Relaxed surfaces of WTi7Ge16O48 (P1)

Miller indices refer to the conventional cell with roughly a = 10.0 Å, b = 8.9 Å, c = 11.1 Å, alpha = 90.0°, beta = 110.0°, gamma = 90.0°. A slab's termination, or an adsorbate's site, needn't be the most stable one. Unless it was free, the lattice is the bulk crystal's, which may come from another functional.

A (100) slab (32 Ge, 96 O, 14 Ti and 2 W atoms, net moment 4 μB), relaxed in r2SCAN with the first 84 atoms held:
144
Lattice="8.9143 0 0 0.0465 11.1356 0 0 0 33.2837" pbc="T T F"
O 6.967 10.499 11.615
O 2.048 7.809 11.732
O 4.351 0.651 11.835
O 2.097 2.27 11.786
O 4.673 3.429 11.825
O 6.867 5.057 11.762
O 4.275 6.213 11.824
O 4.612 9.01 11.83
O 8.341 1.715 12.045
O 0.621 4.511 12.06
O 8.328 7.27 12.068
O 0.664 10.072 12.071
W 8.098 0.045 13.084
Ti 0.98 2.847 13.107
Ti 8.017 5.563 13.077
Ti 0.938 8.296 13.094
O 0.643 1.136 14.131
O 8.329 3.846 14.093
O 0.649 6.601 14.097
O 8.337 9.35 14.088
O 4.649 2.169 14.34
O 4.318 4.962 14.342
O 4.728 7.747 14.349
O 4.252 10.523 14.347
O 2.088 3.384 14.426
O 6.911 6.093 14.423
O 2.096 8.827 14.403
O 6.854 0.506 14.454
Ge 5.195 0.659 14.989
Ge 3.733 3.479 15.012
Ge 5.276 6.245 15.011
Ge 3.726 9.008 14.998
Ge 0.782 1.067 15.9
Ge 8.157 3.834 15.852
Ge 0.811 6.596 15.86
Ge 8.207 9.383 15.855
O 6.52 3.988 16.43
O 2.417 1.233 16.465
O 8.692 2.331 16.532
O 0.228 5.102 16.515
O 2.445 6.747 16.457
O 8.763 7.883 16.515
O 6.58 9.548 16.465
O 0.294 10.661 16.471
O 5.06 0.639 16.752
O 3.877 3.45 16.768
O 5.099 6.222 16.767
O 3.904 8.991 16.758
Ti 3.581 1.722 17.79
Ti 5.387 4.492 17.774
Ti 3.596 7.281 17.773
Ti 5.422 10.066 17.773
O 5.078 2.78 18.78
O 3.905 5.567 18.796
O 5.115 8.352 18.785
O 3.917 11.13 18.782
O 8.78 1.033 19.006
O 0.251 3.845 19.022
O 8.791 6.626 19.027
O 0.207 9.402 19.015
O 2.435 2.219 19.115
O 6.554 5.019 19.075
O 2.457 7.807 19.097
O 6.557 10.594 19.108
Ge 8.19 5.13 19.65
Ge 0.788 2.335 19.677
Ge 0.819 7.927 19.68
Ge 8.198 10.706 19.692
Ge 5.31 2.733 20.543
Ge 5.279 8.338 20.544
Ge 3.746 11.118 20.542
Ge 3.78 5.535 20.561
O 6.971 2.775 20.997
O 2.052 0.085 21.114
O 6.917 8.469 21.143
O 4.616 1.286 21.212
O 4.402 4.063 21.216
O 2.148 5.682 21.167
O 4.724 6.841 21.206
O 4.325 9.625 21.205
O 8.391 5.127 21.426
O 0.671 7.923 21.441
O 8.378 10.682 21.45
O 0.668 2.348 21.452
O 4.029 0.113 7.407
O 4.789 2.892 7.407
O 4.087 5.688 7.418
O 4.861 8.465 7.419
Ti 4.994 1.4 8.383
Ti 3.879 4.204 8.393
Ti 5.046 6.983 8.397
Ti 3.893 9.763 8.392
O 6.504 1.674 9.482
O 3.711 2.124 9.489
O 2.401 4.462 9.533
O 5.208 4.91 9.47
O 3.723 7.692 9.466
O 2.416 10.006 9.534
O 5.193 10.49 9.464
O 0.155 0.436 9.621
O 8.766 3.218 9.633
O 0.127 5.994 9.625
O 6.507 7.247 9.567
O 8.789 8.769 9.62
Ge 8.082 1.733 10.223
Ge 0.813 4.529 10.26
Ge 8.103 7.31 10.276
Ge 0.828 10.076 10.252
Ge 3.718 2.124 11.232
Ge 5.242 4.928 11.212
Ge 3.683 7.707 11.208
Ge 5.317 10.458 11.211
Ti 1.054 0.68 22.499
W 8.002 3.463 22.492
Ti 1.066 6.297 22.48
Ti 7.982 9.06 22.479
O 6.252 3.432 23.293
O 2.542 0.955 23.489
O 2.486 6.61 23.532
O 6.537 9.37 23.514
O 8.649 2.035 23.74
O 0.462 4.818 23.695
O 8.593 7.627 23.693
O 0.468 10.417 23.712
Ge 5.447 3.431 24.839
Ge 3.516 0.688 24.926
O 4.899 5.112 24.928
Ge 3.575 6.263 24.869
Ge 5.519 9.05 24.907
O 4.204 7.895 25.055
O 4.877 10.673 25.119
O 4.14 2.309 25.19
Ge 8.316 7.791 25.446
Ge 8.305 2.243 25.491
Ge 0.789 5 25.452
Ge 0.751 10.582 25.465
O 6.751 2.933 25.925
O 2.271 0.048 25.993
O 2.384 5.552 25.958
O 6.738 8.365 25.979
O 8.473 0.624 26.126
O 0.556 3.403 26.127
O 8.576 6.191 26.099
O 0.532 8.974 26.108

A (100) slab (32 Ge, 96 O, 14 Ti and 2 W atoms, net moment 4 μB), relaxed in r2SCAN with the first 84 atoms held:
144
Lattice="8.9143 0 0 0.0465 11.1356 0 0 0 33.2933" pbc="T T F"
O 8.329 3.846 11.838
O 0.649 6.601 11.842
O 8.337 9.35 11.833
O 0.643 1.136 11.876
O 4.649 2.169 12.085
O 4.318 4.962 12.087
O 4.728 7.747 12.094
O 2.096 8.827 12.148
O 4.252 10.523 12.092
O 6.854 0.506 12.199
O 2.088 3.384 12.171
O 6.911 6.093 12.169
Ge 5.195 0.659 12.734
Ge 3.726 9.008 12.743
Ge 3.733 3.479 12.757
Ge 5.276 6.245 12.757
Ge 0.782 1.067 13.645
Ge 8.157 3.834 13.597
Ge 0.811 6.596 13.605
Ge 8.207 9.383 13.6
O 2.417 1.233 14.21
O 6.52 3.988 14.175
O 2.445 6.747 14.203
O 6.58 9.548 14.21
O 0.294 10.661 14.217
O 8.692 2.331 14.277
O 0.228 5.102 14.26
O 8.763 7.883 14.26
O 5.06 0.639 14.497
O 3.877 3.45 14.513
O 5.099 6.222 14.512
O 3.904 8.991 14.503
Ti 3.581 1.722 15.535
Ti 5.387 4.492 15.519
Ti 3.596 7.281 15.518
Ti 5.422 10.066 15.518
O 5.078 2.78 16.525
O 3.905 5.567 16.542
O 5.115 8.352 16.53
O 3.917 11.13 16.527
O 8.78 1.033 16.752
O 0.251 3.845 16.767
O 6.554 5.019 16.821
O 8.791 6.626 16.772
O 2.457 7.807 16.842
O 0.207 9.402 16.76
O 2.435 2.219 16.86
O 6.557 10.594 16.853
Ge 0.788 2.335 17.422
Ge 8.19 5.13 17.395
Ge 0.819 7.927 17.425
Ge 8.198 10.706 17.438
Ge 5.31 2.733 18.289
Ge 3.78 5.535 18.306
Ge 5.279 8.338 18.289
Ge 3.746 11.118 18.287
O 6.971 2.775 18.742
O 2.052 0.085 18.859
O 2.148 5.682 18.913
O 6.917 8.469 18.889
O 4.616 1.286 18.957
O 4.402 4.063 18.962
O 4.724 6.841 18.952
O 4.325 9.625 18.951
O 0.668 2.348 19.198
O 8.391 5.127 19.172
O 0.671 7.923 19.187
O 8.378 10.682 19.195
Ti 0.942 0.573 20.221
W 8.148 3.457 20.21
Ti 1.03 6.259 20.233
Ti 8.067 8.975 20.204
O 8.341 1.626 21.215
O 8.379 7.258 21.22
O 0.699 10.012 21.224
O 0.693 4.548 21.257
O 4.732 0.023 21.476
O 2.1 1.104 21.53
O 4.256 2.799 21.474
O 4.7 5.581 21.467
O 4.369 8.374 21.469
O 6.904 3.918 21.581
O 2.139 6.796 21.553
O 6.962 9.504 21.55
O 0.536 11.091 7.141
O 8.456 2.753 7.156
O 0.476 5.531 7.176
O 8.501 8.318 7.187
O 6.69 0.466 7.307
O 2.26 3.334 7.306
O 6.684 6.122 7.323
O 2.318 8.897 7.306
Ge 8.249 1.13 7.774
Ge 0.687 3.923 7.827
Ge 8.262 6.713 7.838
Ge 0.743 9.493 7.817
O 4.087 1.052 8.078
O 4.826 3.818 8.214
O 4.145 6.595 8.23
O 4.861 9.384 8.249
Ge 3.494 2.678 8.373
Ge 5.462 5.447 8.398
Ge 3.539 8.238 8.393
Ge 5.442 11.053 8.381
O 8.581 1.32 9.529
O 0.403 4.1 9.579
O 8.566 6.886 9.588
O 0.441 9.686 9.579
O 2.523 2.41 9.812
O 6.477 5.172 9.805
O 2.492 7.94 9.776
O 6.239 11.002 9.921
Ti 1.065 2.739 10.833
Ti 7.942 5.472 10.809
Ti 1.043 8.219 10.8
W 7.98 11.043 10.754
Ge 3.718 1.281 22.069
Ge 5.258 4.069 22.056
Ge 3.772 6.89 22.085
Ge 5.339 9.656 22.084
Ge 8.158 1.644 23.016
Ge 8.169 7.238 23.016
Ge 0.909 9.998 23.02
Ge 0.876 4.466 23.065
O 0.231 2.95 23.619
O 8.819 0.169 23.661
O 8.799 5.754 23.681
O 6.578 7.326 23.736
O 0.24 8.523 23.657
O 2.5 10.08 23.743
O 3.765 1.285 23.814
O 6.577 1.736 23.762
O 5.238 4.064 23.802
O 2.453 4.554 23.808
O 3.794 6.874 23.825
O 5.294 9.653 23.826
Ti 5.09 1.997 24.888
Ti 3.961 4.788 24.912
Ti 5.117 7.577 24.9
Ti 3.968 10.359 24.895
O 4.88 0.518 25.872
O 4.163 3.301 25.884
O 4.928 6.088 25.873
O 4.165 8.875 25.876
